Relaxed structures: C2/c PrNbO4(110) on Fd-3m Si(111)

2 cells of PrNbO4(110) on 5 of Si(111), with [1-10] along [1-21]; the film is strained by +0.4% and −2.9% in the plane and +1.4% along its normal. The learned potential PET-MAD placed the film on the substrate, for up to three pairs of terminations. DFT then relaxed up to 6 Å on each side of the interface, with the rest of the substrate held and the rest of the film rigid, and the same atoms of each slab alone.

The interface (5 H, 16 Nb, 64 O, 16 Pr and 80 Si atoms), relaxed in r2SCAN+rVV10:
181
Lattice="0 6.6516 0 -9.6007 -3.3258 0 0 0 60.48" pbc="T T F"
H -9.589 -3.32 7.451
H -7.669 0.006 7.451
H -3.829 0.006 7.451
H -5.749 3.332 7.451
H -1.909 3.332 7.451
Si -9.592 -3.322 8.945
Si -7.672 0.004 8.945
Si -3.832 0.004 8.945
Si -5.752 3.33 8.945
Si -1.911 3.33 8.945
Si -7.673 -2.215 9.701
Si -9.593 1.111 9.701
Si -5.753 1.111 9.701
Si -1.913 1.111 9.701
Si -3.833 4.437 9.701
Si -7.671 -2.214 12.05
Si -9.591 1.112 12.05
Si -5.751 1.112 12.05
Si -1.911 1.112 12.05
Si -3.831 4.438 12.05
Si -9.591 -1.106 12.83
Si -5.751 -1.106 12.83
Si -7.671 2.22 12.83
Si -3.831 2.22 12.83
Si -1.911 5.546 12.83
Si -5.76 -1.109 15.177
Si -7.681 2.217 15.177
Si -3.84 2.217 15.177
Si 0 2.217 15.177
Si -1.92 5.543 15.177
Si -7.681 0 15.961
Si -3.84 0 15.961
Si 0 0 15.961
Si -5.76 3.326 15.961
Si -1.92 3.326 15.961
Si -7.681 0 18.312
Si -3.84 0 18.312
Si 0 0 18.312
Si -5.76 3.326 18.312
Si -1.92 3.326 18.312
Si -7.681 -2.217 19.096
Si -5.76 1.109 19.096
Si -1.92 1.109 19.096
Si -3.84 4.434 19.096
Si 0 4.434 19.096
Si -7.681 -2.217 21.448
Si -5.76 1.109 21.448
Si -1.92 1.109 21.448
Si -3.84 4.434 21.448
Si 0 4.434 21.448
Si -5.76 -1.109 22.232
Si -7.681 2.217 22.232
Si -3.84 2.217 22.232
Si 0 2.217 22.232
Si -1.92 5.543 22.232
Si -5.76 -1.109 24.583
Si -7.681 2.217 24.583
Si -3.84 2.217 24.583
Si 0 2.217 24.583
Si -1.92 5.543 24.583
Si -7.681 0 25.367
Si -3.84 0 25.367
Si 0 0 25.367
Si -5.76 3.326 25.367
Si -1.92 3.326 25.367
Si -7.676 0.003 27.721
Si -3.838 -0.003 27.727
Si 0 0.009 27.71
Si -5.72 3.336 27.731
Si -1.933 3.318 27.745
Si -7.66 -2.233 28.46
Si -9.598 1.122 28.461
Si -5.756 1.125 28.497
Si -1.925 1.09 28.526
Si -3.82 4.453 28.584
Si -7.629 -2.154 30.804
Si -9.577 1.085 30.811
Si -5.725 1.019 30.88
Si -1.876 1.035 30.907
Si -3.866 4.492 30.982
Si -7.63 2.24 31.276
Si -3.814 2.21 31.393
Si -9.59 -1.107 31.492
Si -1.824 5.455 31.796
Si -5.809 -1.11 31.853
O -1.712 5.424 33.474
O -6.587 3.568 34.038
Pr -8.509 -1.627 34.233
Pr -3.98 0.134 34.15
O -3.717 2.432 34.609
O -8.505 0.775 34.711
O -1.086 2.753 34.804
O -5.885 1.063 35.016
Nb -0.552 4.84 35.074
Nb -5.331 3.217 35.294
O -9.473 3.232 35.413
O -4.607 4.97 35.508
O -2.699 0.408 36.074
O -7.495 -1.227 36.257
Nb -2.15 2.192 36.3
Nb -6.939 0.541 36.508
O -1.462 4.505 36.692
O -6.285 2.808 36.925
O -3.576 2.98 37.287
O -8.383 1.324 37.435
O -0.79 1.897 37.544
Pr -3.598 -1.242 37.693
O -5.571 0.191 37.71
Pr -8.432 3.719 37.73
Pr -5.059 2.115 39.047
Pr -0.289 3.749 39.036
O -7.889 -1.035 39.121
O -3.041 0.651 39.082
O -5.017 4.537 39.52
O -0.217 6.2 39.52
O -7.188 3.085 39.846
O -2.388 4.748 39.846
Nb -6.523 -1.285 40.343
Nb -1.723 0.378 40.343
O -5.94 0.444 40.622
O -1.139 2.107 40.622
O -8.741 0.838 41.135
O -3.941 2.501 41.135
Nb -8.146 2.563 41.415
Nb -3.345 4.226 41.415
O -7.483 -1.806 41.913
O -2.682 -0.143 41.913
O -4.853 -1.593 42.235
O -0.052 0.07 42.235
Pr -9.593 -0.816 42.724
Pr -4.793 0.847 42.724
O -6.839 2.277 42.686
O -2.038 3.94 42.686
Pr -6.257 4.19 44.039
Pr -1.456 5.853 44.039
O -9.005 1.099 44.075
O -4.205 2.762 44.075
O -6.196 -0.02 44.526
O -1.396 1.643 44.526
O -8.367 -1.471 44.852
O -3.566 0.192 44.852
Nb -7.702 0.81 45.349
Nb -2.902 2.473 45.349
O -7.119 2.539 45.628
O -2.318 4.202 45.628
O -5.119 4.596 46.141
O -0.319 6.259 46.141
Nb -9.324 -1.993 46.421
Nb -4.524 -0.33 46.421
O -8.661 0.289 46.919
O -3.861 1.952 46.919
O -6.031 0.502 47.241
O -1.231 2.165 47.241
O -8.017 -2.28 47.692
O -3.217 -0.617 47.692
Pr -5.971 2.942 47.73
Pr -1.171 4.605 47.73
Pr -7.446 -0.361 49.084
Pr -2.646 1.302 49.084
O -5.428 -1.841 49.165
O -0.628 -0.178 49.165
O -7.43 2.066 49.499
O -2.63 3.728 49.499
O -9.545 0.598 50.047
O -4.745 2.261 50.047
Nb -8.923 2.79 50.436
Nb -4.122 4.453 50.436
O -8.32 -2.074 50.664
O -3.519 -0.411 50.664
O -6.522 0.08 51.298
O -1.721 1.743 51.298
Nb -5.762 1.808 51.636
Nb -0.961 3.471 51.636
O -5.231 4.007 51.927
O -0.431 5.67 51.927
O -7.369 2.616 52.258
O -2.569 4.279 52.258
Pr -7.288 -1.673 52.594
Pr -2.487 -0.011 52.594
O -9.397 -0.422 52.923
O -4.596 1.241 52.923

The strained slab of C2/c PrNbO4(110) alone (16 Nb, 64 O and 16 Pr atoms), relaxed in r2SCAN+rVV10:
96
Lattice="0 6.6516 0 -9.6007 -3.3258 0 0 0 33.6" pbc="T T F"
O -6.439 3.792 7.304
O -1.638 5.455 7.304
Pr -8.509 -1.596 7.684
Pr -3.709 0.067 7.684
O -8.45 0.762 8.001
O -3.65 2.425 8.001
O -5.813 1.052 8.293
O -1.012 2.715 8.293
Nb -5.275 3.23 8.602
Nb -0.474 4.893 8.602
O -9.325 3.297 8.932
O -4.525 4.96 8.932
O -7.474 -1.203 9.613
O -2.673 0.46 9.613
Nb -6.901 0.603 9.798
Nb -2.1 2.266 9.798
O -6.287 2.791 10.198
O -1.487 4.454 10.198
O -8.4 1.326 10.726
O -3.6 2.989 10.726
O -5.571 0.23 11.043
O -0.771 1.893 11.043
Pr -8.385 3.745 11.145
Pr -3.584 5.408 11.145
O -7.846 -1.005 12.53
O -3.046 0.658 12.53
Pr -5.045 2.113 12.451
Pr -0.245 3.776 12.45
O -4.993 4.549 12.939
O -0.193 6.212 12.939
O -7.164 3.097 13.265
O -2.364 4.76 13.265
Nb -6.499 -1.273 13.762
Nb -1.699 0.39 13.762
O -5.916 0.456 14.042
O -1.115 2.119 14.042
O -8.717 0.85 14.555
O -3.917 2.513 14.555
Nb -8.122 2.575 14.835
Nb -3.321 4.238 14.835
O -7.459 -1.794 15.332
O -2.658 -0.132 15.332
O -4.829 -1.581 15.654
O -0.028 0.082 15.654
Pr -9.569 -0.804 16.143
Pr -4.769 0.859 16.143
O -6.815 2.289 16.105
O -2.014 3.951 16.105
O -8.981 1.111 17.494
O -4.181 2.774 17.494
Pr -6.233 4.202 17.459
Pr -1.432 5.865 17.459
O -6.172 -0.008 17.945
O -1.372 1.655 17.945
O -8.343 -1.459 18.271
O -3.542 0.204 18.271
Nb -7.678 0.822 18.768
Nb -2.878 2.485 18.768
O -7.094 2.551 19.048
O -2.294 4.214 19.048
O -5.095 4.608 19.561
O -0.295 6.271 19.561
Nb -9.3 -1.981 19.841
Nb -4.5 -0.318 19.841
O -8.637 0.301 20.338
O -3.837 1.964 20.338
O -6.007 0.514 20.66
O -1.207 2.177 20.66
O -7.993 -2.268 21.111
O -3.193 -0.605 21.111
Pr -5.947 2.954 21.149
Pr -1.147 4.617 21.149
Pr -7.422 -0.349 22.503
Pr -2.621 1.314 22.503
O -5.404 -1.829 22.584
O -0.604 -0.166 22.584
O -7.406 2.077 22.918
O -2.606 3.74 22.918
O -9.521 0.61 23.466
O -4.721 2.272 23.466
Nb -8.899 2.802 23.856
Nb -4.098 4.465 23.856
O -8.296 -2.062 24.084
O -3.495 -0.4 24.084
O -6.498 0.092 24.717
O -1.697 1.755 24.717
Nb -5.737 1.82 25.055
Nb -0.937 3.483 25.055
O -5.207 4.019 25.347
O -0.407 5.681 25.347
O -7.345 2.628 25.677
O -2.545 4.291 25.677
Pr -7.264 -1.662 26.013
Pr -2.463 0.001 26.013
O -9.373 -0.41 26.343
O -4.572 1.253 26.343
